Relaxed surfaces of Mg3Si3Hg4S13 (P-43n)

Miller indices refer to the conventional cell with roughly a = 10.7 Å. A slab's termination, or an adsorbate's site, needn't be the most stable one. Unless it was free, the lattice is the bulk crystal's, which may come from another functional.

A (110) slab (16 Hg, 12 Mg, 52 S and 12 Si atoms), relaxed in r2SCAN+rVV10 with the first 34 atoms held:
92
Lattice="10.5955 0 0 0 14.9843 0 0 0 29.3043" pbc="T T F"
Hg 1.465 0 12.581
Hg 6.763 7.492 12.581
S 4.037 0.171 12.691
S 9.334 7.322 12.691
S 3.79 11.242 12.693
S 9.088 11.235 12.693
Si 5.298 1.873 12.779
Si 0 5.619 12.779
Mg 0 9.365 12.779
Mg 5.298 13.111 12.779
S 4.032 3.572 12.864
S 9.329 3.92 12.864
S 6.559 1.961 14.482
S 1.261 5.531 14.482
S 0 0 14.652
Hg 9.131 2.072 14.652
Hg 3.833 5.421 14.652
S 5.298 7.492 14.652
Hg 3.833 9.564 14.652
Hg 9.131 12.913 14.652
S 1.261 9.453 14.823
S 6.559 13.023 14.823
S 9.329 11.064 16.441
S 4.032 11.412 16.441
Mg 5.298 1.873 16.525
Mg 0 5.619 16.525
Si 0 9.365 16.525
Si 5.298 13.111 16.525
S 3.79 3.743 16.611
S 9.088 3.75 16.611
S 9.334 7.663 16.613
S 4.037 14.814 16.613
Hg 1.465 0 16.724
Hg 6.763 7.492 16.724
S 1.061 1.66 6.967
S 6.438 5.497 7.158
S 0.052 7.42 7.224
Hg 8.528 6.518 7.536
Hg 2.727 3.08 7.746
S 9.466 14.899 8.63
S 9.292 3.398 8.747
Si 10.571 1.783 8.826
S 3.937 7.385 8.844
Si 5.34 5.864 8.921
S 9.151 10.952 9.135
S 3.393 11.448 9.111
S 4.307 3.941 9.233
Hg 0.75 8.27 9.265
Mg 10.538 12.854 9.296
Mg 4.711 9.486 9.596
Hg 7.698 14.961 10.336
S 1.347 1.655 10.505
S 6.704 5.848 10.575
S 6.599 12.79 10.736
Mg 8.101 3.831 10.771
S 6.765 9.401 10.838
Si 7.992 11.155 10.868
S 6.467 1.973 10.982
Mg 2.502 3.806 10.986
S 1.15 5.757 11.044
Si 2.543 11.245 10.984
S 1.83 9.199 11.202
S 1.111 12.77 11.35
S 6.408 5.278 17.954
S 7.128 1.707 18.102
Si 7.84 3.753 18.321
S 1.169 9.465 18.323
Mg 7.8 11.298 18.318
S 6.448 13.249 18.26
Si 2.694 3.663 18.436
S 1.467 1.909 18.466
Mg 2.803 11.323 18.533
S 1.301 5.298 18.568
S 1.407 13.34 18.729
S 6.645 9.148 18.799
Hg 2.4 7.469 18.969
Mg 10.008 1.994 19.709
Hg 6.048 0.777 20.039
Mg 5.241 5.362 20.008
S 9.605 11.433 20.072
S 3.853 3.46 20.169
S 8.691 3.956 20.193
Si 0.042 13.356 20.383
Si 5.273 9.275 20.478
S 9.234 14.877 20.46
S 3.994 10.89 20.557
S 4.168 7.407 20.674
Hg 8.024 10.572 21.558
Hg 3.23 14.01 21.768
S 1.14 12.989 22.146
S 5.35 14.912 22.08
S 6.359 9.152 22.337

A (110) slab (16 Hg, 12 Mg, 52 S and 12 Si atoms), relaxed in r2SCAN+rVV10 with the first 34 atoms held:
92
Lattice="10.5955 0 0 0 14.9843 0 0 0 29.1338" pbc="T T F"
Hg 1.465 0 12.581
Hg 6.763 7.492 12.581
S 4.037 0.171 12.691
S 9.334 7.322 12.691
S 3.79 11.242 12.693
S 9.088 11.235 12.693
Si 5.298 1.873 12.779
Si 0 5.619 12.779
Mg 0 9.365 12.779
Mg 5.298 13.111 12.779
S 4.032 3.572 12.864
S 9.329 3.92 12.864
S 6.559 1.961 14.482
S 1.261 5.531 14.482
S 0 0 14.652
Hg 9.131 2.072 14.652
Hg 3.833 5.421 14.652
S 5.298 7.492 14.652
Hg 3.833 9.564 14.652
Hg 9.131 12.913 14.652
S 1.261 9.453 14.823
S 6.559 13.023 14.823
S 9.329 11.064 16.441
S 4.032 11.412 16.441
Mg 5.298 1.873 16.525
Mg 0 5.619 16.525
Si 0 9.365 16.525
Si 5.298 13.111 16.525
S 3.79 3.743 16.611
S 9.088 3.75 16.611
S 9.334 7.663 16.613
S 4.037 14.814 16.613
Hg 1.465 0 16.724
Hg 6.763 7.492 16.724
S 0.982 2.328 7.135
S 6.28 5.164 7.135
S 5.218 0.308 7.589
S 10.516 7.184 7.589
Hg 3.078 1.378 7.666
Hg 8.376 6.114 7.666
Hg 6.992 1.769 8.465
Hg 1.695 5.723 8.465
S 9.338 0.001 8.617
S 4.04 7.492 8.617
S 8.93 3.326 8.806
S 3.632 4.167 8.806
Si 10.464 1.761 8.872
Si 5.166 5.731 8.872
Hg 10.4 9.104 9.128
S 8.972 11.153 9.128
S 3.674 11.323 9.128
Hg 5.102 13.372 9.128
Mg 4.354 9.222 10.242
Mg 9.652 13.254 10.242
S 1.214 1.737 10.507
S 6.512 5.755 10.507
S 6.738 9.288 10.713
S 1.441 13.188 10.713
S 1.694 9.442 10.927
S 6.992 13.035 10.927
Mg 2.522 3.743 11.033
Mg 7.82 3.749 11.033
Si 7.847 11.051 10.968
Si 2.55 11.425 10.968
S 6.673 1.646 11.175
S 1.375 5.846 11.175
S 4.21 8.185 17.498
S 9.507 14.291 17.498
S 1.205 2.159 18.033
S 6.502 5.333 18.033
Si 2.584 3.72 18.395
Si 7.881 3.772 18.395
S 0.949 9.514 18.42
S 6.247 12.963 18.42
Mg 7.924 11.135 18.532
Mg 2.626 11.341 18.532
S 6.499 2.143 18.572
S 1.201 5.349 18.572
Hg 7.563 0.029 19.15
Hg 2.265 7.463 19.15
S 7.109 8.901 19.073
S 1.812 13.575 19.073
Si 5.01 8.974 19.36
Si 10.307 13.503 19.36
Mg 10.254 2.069 19.846
Mg 4.956 5.423 19.846
S 4.286 10.75 20.142
S 9.584 11.727 20.142
S 3.608 3.498 20.172
S 8.906 3.994 20.172
S 4.246 7.502 20.798
S 9.544 14.975 20.798

A (111) slab (16 Hg, 12 Mg, 52 S and 12 Si atoms), relaxed in r2SCAN+rVV10 with the first 41 atoms held:
92
Lattice="14.9843 0 0 7.4922 12.9768 0 0 0 27.665" pbc="T T F"
S 7.322 0.102 11.47
S 11.235 6.289 11.47
S 3.92 6.585 11.47
S 3.92 -0.001 11.608
S 5.704 3.096 11.613
S 9.451 3.392 11.613
S 13.025 3.395 11.608
S 7.322 6.489 11.613
S 5.531 9.582 11.608
Si 5.619 1.081 12.269
Mg 9.365 1.081 12.269
Mg 3.746 4.326 12.269
Si 11.238 4.326 12.269
Si 5.619 7.57 12.269
Mg 9.365 7.57 12.269
Hg 14.984 2.392 12.953
Hg 9.564 11.781 12.953
Hg 20.405 11.781 12.953
Hg 14.984 8.651 13.277
S 0 0 13.799
S 5.531 1.128 14.388
S 11.242 4.226 14.388
S 5.704 7.623 14.388
S 15.155 4.428 14.528
S 11.242 10.615 14.528
S 18.556 10.911 14.528
S 9.453 0.931 14.666
S 3.572 4.324 14.666
S 16.773 7.422 14.672
S 9.451 7.721 14.666
S 13.025 7.717 14.672
S 15.155 10.815 14.672
Mg 13.111 5.407 15.328
Si 16.857 5.407 15.328
Si 11.238 8.651 15.328
Mg 18.73 8.651 15.328
Mg 13.111 11.895 15.328
Si 16.857 11.895 15.328
Hg 5.421 3.13 16.012
Hg 9.564 3.13 16.012
Hg 7.492 6.718 16.012
S 10.897 1.034 8.113
S 2.939 3.022 8.113
S 8.64 8.92 8.113
Hg 0 0 8.456
S 14.474 2.399 8.478
S 20.655 11.335 8.478
S 9.825 12.22 8.478
S 15.39 5.494 8.898
S 12.047 9.878 8.898
S 17.515 10.581 8.898
Si 16.205 3.556 9.138
Si 9.962 10.142 9.138
Si 18.786 12.256 9.138
Mg 3.062 1.268 9.757
Mg 12.356 2.018 9.757
Mg 7.059 9.692 9.757
Hg 16.784 6.885 10.264
Hg 12.555 7.975 10.264
Hg 15.614 11.093 10.264
Hg 7.492 4.326 10.543
S 14.984 8.651 10.867
S 11.458 0.045 11.196
S 1.802 3.031 11.196
S 9.216 9.901 11.196
S 14.476 2.315 16.563
S 20.726 11.379 16.563
S 9.751 12.26 16.563
S 7.492 4.326 16.81
Hg 0 0 17.191
S 16.894 5.398 17.457
S 11.212 8.624 17.457
S 16.847 11.932 17.457
S 12.62 5.124 17.692
S 19.221 8.367 17.692
S 13.112 12.462 17.692
S 3.655 2.122 18.082
S 11.319 2.104 18.082
Mg 16.31 3.042 18.132
S 7.503 8.751 18.082
Mg 9.463 10.308 18.132
Mg 19.179 12.604 18.132
Si 13.236 3.06 18.154
Hg 14.605 6.473 18.172
Hg 17.06 9.412 18.172
Si 20.701 9.933 18.154
Hg 13.288 10.068 18.172
Si 11.016 12.961 18.154
S 14.984 8.651 19.226
S 14.484 3.06 19.813
S 20.077 11.013 19.813
S 10.392 11.881 19.813

A (211) slab (24 Hg, 18 Mg, 78 S and 18 Si atoms), relaxed in r2SCAN+rVV10 with the first 50 atoms held:
138
Lattice="14.9843 0 0 0 18.352 0 0 0 27.097" pbc="T T F"
S 11.235 3.788 11.286
S 3.75 12.964 11.286
S 7.322 3.932 11.486
S 7.663 13.108 11.486
S 3.92 3.788 11.581
S 11.064 12.964 11.581
Hg 7.492 8.33 11.714
Hg 7.492 17.506 11.714
S 1.788 6.99 12.418
S 13.196 16.166 12.418
Hg 2.072 2.213 12.452
Hg 12.913 2.213 12.452
Hg 2.072 11.389 12.452
Hg 12.913 11.389 12.452
Si 5.619 4.588 12.566
Mg 9.365 4.588 12.566
S 5.704 6.706 12.619
Mg 5.619 13.764 12.566
Si 9.365 13.764 12.566
S 9.281 15.882 12.619
S 9.451 6.985 12.717
S 13.025 6.99 12.713
S 1.959 16.166 12.713
S 5.533 16.161 12.717
S 3.75 0.589 13.548
S 11.235 9.765 13.548
S 11.064 0.867 13.646
S 0 3.059 13.648
Hg 0 5.596 13.648
Mg 3.746 7.647 13.648
Si 11.238 7.647 13.648
S 3.92 10.043 13.646
S 0 12.235 13.648
Hg 0 14.772 13.648
Si 3.746 16.823 13.648
Mg 11.238 16.823 13.648
S 7.663 0.729 13.75
S 7.322 9.905 13.75
S 5.531 3.926 14.579
S 9.453 13.102 14.579
Mg 5.619 1.529 14.729
Si 9.365 1.529 14.729
Si 5.619 10.705 14.729
Mg 9.365 10.705 14.729
S 9.453 3.648 14.776
S 5.531 12.824 14.776
S 11.242 6.847 15.611
S 3.743 16.023 15.611
S 0.171 6.99 15.811
S 14.814 16.166 15.811
S 0.657 1.01 6.905
S 14.327 10.186 6.905
S 3.915 0.539 7.362
S 11.069 9.715 7.362
S 6.13 5.255 7.866
S 8.854 14.431 7.866
S 10.27 3.226 8.037
S 2.571 3.689 7.968
S 4.714 12.402 8.037
S 12.413 12.865 7.968
Si 2.213 1.573 8.123
Si 12.772 10.749 8.123
Hg 8.235 4.297 8.388
Hg 6.749 13.473 8.388
S 13.428 3.533 8.514
S 1.557 12.709 8.514
Hg 5.8 0.548 8.705
Hg 0.519 4.835 8.707
Hg 9.184 9.724 8.705
Hg 14.466 14.011 8.707
Hg 6.348 7.423 8.808
Hg 8.636 16.599 8.808
Mg 14.343 1.243 8.9
Mg 0.641 10.419 8.9
S 11.358 6.433 8.951
S 3.626 15.609 8.951
S 3.573 7.048 9.19
S 11.411 16.224 9.19
Si 11.582 4.386 9.271
S 0.221 7.207 9.296
Si 3.403 13.562 9.271
S 14.763 16.383 9.296
Mg 4.22 4.755 9.411
Mg 10.764 13.931 9.411
S 7.985 0.407 9.626
S 6.999 9.583 9.626
S 1.634 0.973 10.155
S 13.351 10.149 10.155
Mg 12.977 7.573 10.342
Mg 2.008 16.749 10.342
S 12.64 0.593 10.441
Si 1.994 7.67 10.432
S 2.344 9.769 10.441
Si 12.99 16.846 10.432
Hg 0.667 1.965 15.777
S 3.486 6.626 15.816
Hg 14.317 11.141 15.777
S 11.498 15.802 15.816
Hg 7.524 4.813 15.88
Hg 7.461 13.989 15.88
S 13.274 0.626 16.445
S 1.71 9.802 16.445
S 9.304 0.967 16.798
Hg 5.562 7.564 16.78
Si 1.899 7.726 16.828
S 5.681 10.143 16.798
Hg 9.422 16.74 16.78
Si 13.086 16.902 16.828
Mg 13.074 7.645 16.992
Mg 1.91 16.821 16.992
S 5.835 1.375 17.069
S 9.149 10.551 17.069
Mg 11.494 1.87 17.335
Mg 3.491 11.046 17.335
S 2.059 0.889 17.375
S 12.925 10.065 17.375
S 7.506 6.396 17.7
S 7.478 15.572 17.7
Hg 9.412 7.955 17.864
Hg 5.573 17.131 17.864
Si 4.007 1.612 18.147
S 14.813 3.565 18.129
Si 10.978 10.788 18.147
S 0.172 12.741 18.129
S 11.294 4.002 18.328
S 3.691 13.178 18.328
Si 13.18 4.758 18.519
Mg 1.868 4.876 18.515
Si 1.804 13.934 18.519
Mg 13.116 14.052 18.515
S 3.861 3.583 18.774
S 2.108 7.259 18.831
S 11.124 12.759 18.774
S 12.877 16.435 18.831
S 13.361 6.636 19.206
S 1.623 15.811 19.206
S 10.876 9.118 19.471
S 4.109 18.294 19.471
